Relaxed structures: Rh(111) on Ga2O3(01−12) (corundum structure)

The metal film is strained to fit the substrate, and the learned potential PET-MAD placed it. DFT then relaxed the substrate's upper half and the film's two nearest planes, with the rest of the film rigid.

The interface (36 Ga, 54 O and 52 Rh atoms), relaxed in r2SCAN+rVV10:
142
Lattice="4.9745 5.311 0 -9.949 5.311 0 0 0 29.072" pbc="T T F"
O 0.738 1.563 5.5
O -3.229 4.218 5.5
O 1.745 4.218 5.5
O -4.236 6.874 5.5
O 0.738 6.874 5.5
O -3.229 9.529 5.5
Ga -4.812 3.334 5.912
Ga 0.163 3.334 5.912
Ga -7.628 5.989 5.912
Ga -2.653 5.989 5.912
Ga 2.321 5.989 5.912
Ga -4.812 8.645 5.912
O -1.526 2.147 6.481
O -5.939 4.802 6.48
O -0.965 4.802 6.48
O 4.01 4.802 6.48
O -6.5 7.458 6.481
O -1.526 7.458 6.481
Ga -0.039 0.983 7.292
Ga -2.451 3.638 7.292
Ga 2.523 3.638 7.292
Ga -5.013 6.294 7.292
Ga -0.039 6.294 7.292
Ga -2.451 8.949 7.292
O -4.201 2.899 7.727
O 0.774 2.899 7.727
O -8.238 5.555 7.727
O -3.264 5.555 7.727
O 1.711 5.555 7.727
O -4.201 8.21 7.727
O -0.767 1.14 9.079
O -6.696 3.795 9.079
O -1.721 3.795 9.079
O 3.253 3.795 9.079
O -5.742 6.451 9.079
O -0.767 6.451 9.079
Ga -4.972 3.031 9.455
Ga 0.002 3.031 9.455
Ga -7.466 5.686 9.455
Ga -2.491 5.686 9.455
Ga 2.483 5.686 9.455
Ga -4.972 8.342 9.455
O 1.51 1.841 10.206
O -3.998 4.496 10.206
O 0.977 4.496 10.206
O -3.464 7.152 10.206
O 1.51 7.152 10.206
O -3.998 9.807 10.206
Ga -0.004 0.643 10.949
Ga -2.485 3.311 10.959
Ga 2.482 3.303 10.961
Ga -4.976 5.962 10.952
Ga 0.01 5.971 10.97
Ga -2.481 8.614 10.956
O -0.762 2.536 11.308
O -6.703 5.201 11.296
O -1.716 5.209 11.304
O 3.24 5.192 11.309
O -5.738 7.861 11.303
O -0.741 7.859 11.308
O 1.735 3.442 12.736
O -3.212 3.486 12.715
O -9.213 6.086 12.706
O -4.23 6.126 12.703
O -3.229 8.764 12.709
O 0.767 6.114 12.751
Ga -2.496 5.39 13.048
Ga -4.929 2.736 13.07
Ga 0.011 2.67 13.063
Ga -7.472 5.346 13.056
Ga 2.471 5.328 13.067
Ga -4.958 8.008 13.055
O -0.951 4.143 13.846
O -5.95 4.175 13.826
O -6.485 6.802 13.838
O -1.46 6.833 13.816
O -1.53 1.466 13.874
O -5.988 9.445 13.859
Ga -0.028 0.297 14.594
Ga 2.486 2.952 14.646
Ga -2.413 3.054 14.637
Ga -4.981 5.665 14.623
Ga -0.011 5.68 14.614
Ga -2.45 8.306 14.621
O 0.749 2.105 14.881
O -4.143 2.295 14.907
O -8.257 4.805 14.878
O -3.191 4.953 14.871
O -4.199 7.512 14.867
O 1.665 4.781 14.978
Rh 0.268 1.614 16.885
Rh -4.088 3.06 16.92
Rh -2.862 5.547 16.883
Rh -4.378 7.648 16.932
Rh -1.33 3.552 17.022
Rh 1.408 4.047 16.988
Rh 4.08 4.407 16.997
Rh -8.162 4.822 16.953
Rh 2.558 6.421 17.01
Rh -7.005 7.262 17.023
Rh -1.702 8.049 17.033
Rh -5.519 5.205 17.053
Rh -0.24 5.991 17.084
Rh -1.216 2.04 19.147
Rh -2.781 4.054 19.142
Rh -9.624 5.333 19.131
Rh 1.481 2.472 19.152
Rh -5.422 3.672 19.195
Rh -0.071 4.494 19.205
Rh 2.624 4.902 19.2
Rh -6.974 5.705 19.198
Rh -4.276 6.126 19.159
Rh -1.656 6.5 19.186
Rh 1.074 6.93 19.189
Rh -5.789 8.173 19.172
Rh -3.137 8.583 19.154
Rh -2.659 2.553 21.345
Rh 0.019 2.962 21.345
Rh 2.698 3.37 21.345
Rh -6.868 4.187 21.345
Rh -4.19 4.596 21.345
Rh -1.511 5.005 21.345
Rh 1.167 5.413 21.345
Rh 3.846 5.822 21.345
Rh -8.399 6.23 21.345
Rh -5.72 6.639 21.345
Rh -3.042 7.047 21.345
Rh -0.363 7.456 21.345
Rh -4.572 9.09 21.345
Rh 0.147 1.464 23.533
Rh -4.062 3.098 23.533
Rh -1.384 3.507 23.533
Rh 1.295 3.915 23.533
Rh 3.973 4.324 23.533
Rh -8.271 4.732 23.533
Rh -5.593 5.141 23.533
Rh -2.914 5.549 23.533
Rh -0.236 5.958 23.533
Rh 2.443 6.366 23.533
Rh -7.123 7.183 23.533
Rh -4.445 7.592 23.533
Rh -1.766 8 23.533

The substrate's slab alone (36 Ga and 54 O atoms), relaxed in r2SCAN+rVV10:
90
Lattice="4.9745 5.311 0 -9.949 5.311 0 0 0 29.072" pbc="T T F"
O 0.738 1.563 5.5
O -3.229 4.218 5.5
O 1.745 4.218 5.5
O -4.236 6.874 5.5
O 0.738 6.874 5.5
O -3.229 9.529 5.5
Ga -4.812 3.334 5.912
Ga 0.163 3.334 5.912
Ga -7.628 5.989 5.912
Ga -2.653 5.989 5.912
Ga 2.321 5.989 5.912
Ga -4.812 8.645 5.912
O -1.526 2.147 6.481
O -5.939 4.802 6.48
O -0.965 4.802 6.48
O 4.01 4.802 6.48
O -6.5 7.458 6.481
O -1.526 7.458 6.481
Ga -0.039 0.983 7.292
Ga -2.451 3.638 7.292
Ga 2.523 3.638 7.292
Ga -5.013 6.294 7.292
Ga -0.039 6.294 7.292
Ga -2.451 8.949 7.292
O -4.201 2.899 7.727
O 0.774 2.899 7.727
O -8.238 5.555 7.727
O -3.264 5.555 7.727
O 1.711 5.555 7.727
O -4.201 8.21 7.727
O -0.767 1.14 9.079
O -6.696 3.795 9.079
O -1.721 3.795 9.079
O 3.253 3.795 9.079
O -5.742 6.451 9.079
O -0.767 6.451 9.079
Ga -4.972 3.031 9.455
Ga 0.002 3.031 9.455
Ga -7.466 5.686 9.455
Ga -2.491 5.686 9.455
Ga 2.483 5.686 9.455
Ga -4.972 8.342 9.455
O 1.51 1.841 10.206
O -3.998 4.496 10.206
O 0.977 4.496 10.206
O -3.464 7.152 10.206
O 1.51 7.152 10.206
O -3.998 9.807 10.206
Ga 0.002 0.653 10.953
Ga -2.492 3.308 10.954
Ga 2.483 3.309 10.954
Ga -4.972 5.964 10.953
Ga 0.002 5.964 10.953
Ga -2.492 8.62 10.954
O -0.768 2.545 11.328
O -6.696 5.2 11.328
O -1.721 5.2 11.328
O 3.253 5.2 11.328
O -5.742 7.856 11.328
O -0.768 7.856 11.328
O -3.263 3.44 12.68
O 1.711 3.44 12.68
O -9.176 6.096 12.68
O -4.202 6.096 12.68
O 0.773 6.096 12.68
O -3.264 8.751 12.68
Ga -5.014 2.702 13.114
Ga -0.039 2.702 13.114
Ga -7.427 5.358 13.114
Ga -2.452 5.358 13.114
Ga 2.522 5.358 13.114
Ga -5.014 8.013 13.114
O -1.526 1.538 13.925
O -5.94 4.193 13.926
O -0.965 4.193 13.926
O -6.501 6.849 13.925
O -1.526 6.849 13.925
O -5.94 9.504 13.926
Ga 0.162 0.351 14.493
Ga -2.653 3.007 14.493
Ga 2.321 3.007 14.493
Ga -4.813 5.662 14.493
Ga 0.162 5.662 14.493
Ga -2.653 8.318 14.493
O 0.737 2.124 14.905
O -8.204 4.779 14.905
O -3.229 4.779 14.905
O 1.745 4.779 14.905
O -4.237 7.435 14.905
O 0.737 7.435 14.905

The strained film alone (52 Rh atoms), relaxed in r2SCAN+rVV10:
52
Lattice="4.9745 5.311 0 -9.949 5.311 0 0 0 29.072" pbc="T T F"
Rh -2.414 1.418 17.227
Rh 0.265 1.827 17.227
Rh -3.945 3.461 17.227
Rh -1.266 3.87 17.227
Rh 1.413 4.278 17.227
Rh 4.091 4.687 17.227
Rh -8.154 5.095 17.227
Rh -5.475 5.504 17.227
Rh -2.797 5.912 17.227
Rh -0.118 6.321 17.227
Rh -7.006 7.546 17.227
Rh -4.327 7.955 17.227
Rh -1.649 8.364 17.227
Rh -1.184 2.339 19.4
Rh 1.495 2.747 19.4
Rh -5.393 3.973 19.4
Rh -2.714 4.381 19.4
Rh -0.036 4.79 19.4
Rh 2.643 5.198 19.4
Rh -9.602 5.607 19.4
Rh -6.923 6.015 19.4
Rh -4.245 6.424 19.4
Rh -1.566 6.833 19.4
Rh 1.112 7.241 19.4
Rh -5.775 8.467 19.4
Rh -3.097 8.875 19.4
Rh -1.096 0.81 21.565
Rh -2.626 2.853 21.565
Rh 0.052 3.262 21.565
Rh 2.731 3.67 21.565
Rh -6.835 4.487 21.565
Rh -4.157 4.896 21.565
Rh -1.478 5.304 21.565
Rh 1.2 5.713 21.565
Rh -8.366 6.53 21.565
Rh -5.687 6.939 21.565
Rh -3.009 7.347 21.565
Rh -0.33 7.756 21.565
Rh -4.539 9.39 21.565
Rh -2.499 1.355 23.752
Rh 0.18 1.764 23.752
Rh -4.029 3.398 23.752
Rh -1.351 3.806 23.752
Rh 1.328 4.215 23.752
Rh 4.006 4.623 23.752
Rh -8.239 5.032 23.752
Rh -5.56 5.441 23.752
Rh -2.881 5.849 23.752
Rh -0.203 6.258 23.752
Rh -7.09 7.483 23.752
Rh -4.412 7.892 23.752
Rh -1.733 8.3 23.752
